Relaxed structures from a DFT study of CH3CHCO adsorbed on Co(0001)

They can include metastable forms and reference structures, such as a clean host or a free molecule. Learned potentials proposed many of the starting structures, and made any amorphous part.

A slab (C3Co64H4O, net moment 103.1 μB), relaxed in rev-vdW-DF2 with the first 32 atoms held:
72
Lattice="9.913 0 0 -4.9565 8.5849 0 0 0 22.5" pbc="T T F"
Co 0 1.431 6
Co 2.478 1.431 6
Co 4.957 1.431 6
Co 7.435 1.431 6
Co -1.239 3.577 6
Co 1.239 3.577 6
Co 3.717 3.577 6
Co 6.196 3.577 6
Co -2.478 5.723 6
Co 0 5.723 6
Co 2.478 5.723 6
Co 4.957 5.723 6
Co -3.717 7.87 6
Co -1.239 7.87 6
Co 1.239 7.87 6
Co 3.717 7.87 6
Co 1.239 0.715 8.001
Co 3.717 0.715 8.001
Co 6.196 0.715 8.001
Co 8.674 0.715 8.001
Co 0 2.862 8.001
Co 2.478 2.862 8.001
Co 4.957 2.862 8.001
Co 7.435 2.862 8.001
Co -1.239 5.008 8.001
Co 1.239 5.008 8.001
Co 3.717 5.008 8.001
Co 6.196 5.008 8.001
Co -2.478 7.154 8.001
Co 0 7.154 8.001
Co 2.478 7.154 8.001
Co 4.957 7.154 8.001
Co 0.004 1.422 10.039
Co 2.481 1.42 10.033
Co 7.443 1.414 10.03
Co -1.234 3.578 10.03
Co 1.244 3.572 10.03
Co 6.188 3.562 10.045
Co -2.455 5.741 9.985
Co 0.009 5.725 10.032
Co 2.479 5.722 10.023
Co -1.231 7.881 10.039
Co 1.238 7.875 10.034
Co 4.958 1.453 10.06
Co 3.732 3.574 10.055
Co 4.97 5.717 10.058
Co -3.724 7.85 10.059
Co 3.738 7.851 10.065
Co 1.233 0.684 11.978
Co 3.714 0.728 11.983
Co 6.19 0.73 11.98
Co 8.683 0.698 11.98
Co 0.007 2.848 11.975
Co 2.458 2.84 11.964
Co 7.475 2.832 11.956
Co -1.225 5.001 11.967
Co 1.218 4.999 11.962
Co 3.622 5.021 11.98
Co 6.32 4.969 11.963
Co -2.46 7.143 11.969
Co -0.011 7.157 11.979
Co 2.429 7.182 11.962
Co 4.954 2.886 12.118
Co 4.95 7.114 12.106
C 5.287 4.625 13.476
O 4.447 5.648 13.667
C 5.194 3.385 14.176
H 6.151 2.89 14.375
H 3.144 3.568 14.857
C 4.099 3.126 15.178
H 3.953 2.046 15.322
H 4.359 3.566 16.157

A slab (C3Co64H4O, net moment 103 μB), relaxed in rev-vdW-DF2 with the first 32 atoms held:
72
Lattice="9.913 0 0 -4.9565 8.5849 0 0 0 22.5" pbc="T T F"
Co 0 1.431 6
Co 2.478 1.431 6
Co 4.957 1.431 6
Co 7.435 1.431 6
Co -1.239 3.577 6
Co 1.239 3.577 6
Co 3.717 3.577 6
Co 6.196 3.577 6
Co -2.478 5.723 6
Co 0 5.723 6
Co 2.478 5.723 6
Co 4.957 5.723 6
Co -3.717 7.87 6
Co -1.239 7.87 6
Co 1.239 7.87 6
Co 3.717 7.87 6
Co 1.239 0.715 8.001
Co 3.717 0.715 8.001
Co 6.196 0.715 8.001
Co 8.674 0.715 8.001
Co 0 2.862 8.001
Co 2.478 2.862 8.001
Co 4.957 2.862 8.001
Co 7.435 2.862 8.001
Co -1.239 5.008 8.001
Co 1.239 5.008 8.001
Co 3.717 5.008 8.001
Co 6.196 5.008 8.001
Co -2.478 7.154 8.001
Co 0 7.154 8.001
Co 2.478 7.154 8.001
Co 4.957 7.154 8.001
Co 0.006 1.429 10.034
Co 2.48 1.425 10.035
Co 4.963 1.423 10.036
Co 7.437 1.43 10.033
Co -1.232 3.575 10.034
Co 1.249 3.576 10.032
Co 3.727 3.567 10.019
Co 6.201 3.587 10.049
Co -2.485 5.711 10.047
Co 0.004 5.722 10.033
Co 2.491 5.729 10.04
Co -3.719 7.86 10.034
Co -1.234 7.865 10.034
Co 1.244 7.865 10.047
Co 3.72 7.86 10.04
Co 4.974 5.715 10.068
Co 1.244 0.72 11.969
Co 3.715 0.713 11.978
Co 6.193 0.727 11.976
Co 8.679 0.738 11.971
Co 4.952 2.837 11.964
Co 0.012 2.865 11.975
Co 2.482 2.865 11.971
Co 7.45 2.856 11.968
Co -1.221 5.002 11.97
Co 1.247 5.005 11.972
Co 3.694 4.974 12.008
Co -0.001 7.15 11.977
Co -2.466 7.163 11.959
Co 2.47 7.18 12.009
Co 4.912 7.202 12.024
Co 6.232 4.982 12.098
C 4.574 5.792 13.506
C 4.007 7.043 13.932
O 5.664 5.256 13.955
H 2.888 7.03 13.957
H 9.21 0.304 15.038
H -4.216 7.841 15.022
C 4.6 7.846 15.071
H 4.298 7.415 16.041

A slab (C3Co64H4O, net moment 103.2 μB), relaxed in rev-vdW-DF2 with the first 32 atoms held:
72
Lattice="9.913 0 0 -4.9565 8.5849 0 0 0 22.5" pbc="T T F"
Co 0 1.431 6
Co 2.478 1.431 6
Co 4.957 1.431 6
Co 7.435 1.431 6
Co -1.239 3.577 6
Co 1.239 3.577 6
Co 3.717 3.577 6
Co 6.196 3.577 6
Co -2.478 5.723 6
Co 0 5.723 6
Co 2.478 5.723 6
Co 4.957 5.723 6
Co -3.717 7.87 6
Co -1.239 7.87 6
Co 1.239 7.87 6
Co 3.717 7.87 6
Co 1.239 0.715 8.001
Co 3.717 0.715 8.001
Co 6.196 0.715 8.001
Co 8.674 0.715 8.001
Co 0 2.862 8.001
Co 2.478 2.862 8.001
Co 4.957 2.862 8.001
Co 7.435 2.862 8.001
Co -1.239 5.008 8.001
Co 1.239 5.008 8.001
Co 3.717 5.008 8.001
Co 6.196 5.008 8.001
Co -2.478 7.154 8.001
Co 0 7.154 8.001
Co 2.478 7.154 8.001
Co 4.957 7.154 8.001
Co 0.004 1.426 10.034
Co 2.482 1.424 10.033
Co 4.965 1.427 10.046
Co 7.44 1.423 10.035
Co -1.235 3.575 10.034
Co 1.244 3.573 10.034
Co 3.73 3.574 10.04
Co 6.193 3.573 10.039
Co -2.466 5.726 10.019
Co 0.01 5.719 10.038
Co 2.492 5.716 10.036
Co -3.723 7.857 10.05
Co -1.23 7.87 10.034
Co 1.248 7.866 10.036
Co 3.737 7.858 10.05
Co 4.96 5.731 10.066
Co 1.24 0.723 11.968
Co 3.714 0.703 11.975
Co 6.206 0.711 11.98
Co 8.673 0.726 11.971
Co 2.46 2.85 11.97
Co 4.945 2.837 12.008
Co -0.002 2.862 11.974
Co 7.44 2.863 11.972
Co 3.704 4.939 12.023
Co -1.238 5.002 11.976
Co 1.236 5.004 11.971
Co 6.241 4.996 12.002
Co 0.008 7.147 11.978
Co -2.448 7.155 11.963
Co 2.467 7.153 11.961
Co 4.967 7.191 12.098
C 5.102 5.36 13.506
C 4.298 4.246 13.932
H 4.865 3.28 13.959
O 5.035 6.57 13.959
H 2.579 3.541 15.044
H 2.756 5.316 15.01
C 3.305 4.366 15.069
H 3.83 4.333 16.039

A slab (C3Co64H4O, net moment 103.3 μB), relaxed in rev-vdW-DF2 with the first 32 atoms held:
72
Lattice="9.913 0 0 -4.9565 8.5849 0 0 0 22.5" pbc="T T F"
Co 0 1.431 6
Co 2.478 1.431 6
Co 4.957 1.431 6
Co 7.435 1.431 6
Co -1.239 3.577 6
Co 1.239 3.577 6
Co 3.717 3.577 6
Co 6.196 3.577 6
Co -2.478 5.723 6
Co 0 5.723 6
Co 2.478 5.723 6
Co 4.957 5.723 6
Co -3.717 7.87 6
Co -1.239 7.87 6
Co 1.239 7.87 6
Co 3.717 7.87 6
Co 1.239 0.715 8.001
Co 3.717 0.715 8.001
Co 6.196 0.715 8.001
Co 8.674 0.715 8.001
Co 0 2.862 8.001
Co 2.478 2.862 8.001
Co 4.957 2.862 8.001
Co 7.435 2.862 8.001
Co -1.239 5.008 8.001
Co 1.239 5.008 8.001
Co 3.717 5.008 8.001
Co 6.196 5.008 8.001
Co -2.478 7.154 8.001
Co 0 7.154 8.001
Co 2.478 7.154 8.001
Co 4.957 7.154 8.001
Co 0.003 1.44 10.041
Co 7.435 1.426 10.039
Co 3.728 3.57 10.017
Co 6.209 3.57 10.032
Co -2.466 5.704 10.034
Co -0.001 5.725 10.034
Co 2.488 5.721 10.028
Co 4.965 5.713 10.033
Co -3.705 7.849 9.999
Co 1.247 7.867 10.039
Co 3.728 7.866 10.03
Co 2.49 1.423 10.06
Co 4.944 1.417 10.051
Co -1.217 3.562 10.067
Co 1.235 3.571 10.058
Co -1.236 7.886 10.055
Co -2.478 7.116 11.948
Co 1.184 0.614 11.969
Co 6.184 0.716 11.981
Co 8.661 0.709 11.973
Co 2.5 2.941 11.983
Co 4.978 2.866 11.959
Co 7.456 2.853 11.986
Co -1.223 5 11.987
Co 3.726 5.023 11.962
Co 6.203 4.995 11.978
Co 1.233 5.066 11.961
Co 4.953 7.14 11.97
Co -0.006 7.17 11.975
Co 2.484 7.163 11.976
Co 3.695 0.729 12.114
Co 0.044 2.846 12.113
C 2.044 1.299 13.481
O 1.588 2.535 13.697
C 3.158 0.736 14.171
H -1.861 8.243 14.362
H 4.052 2.586 14.864
C 3.937 1.539 15.182
H 4.936 1.107 15.333
H 3.417 1.541 16.156
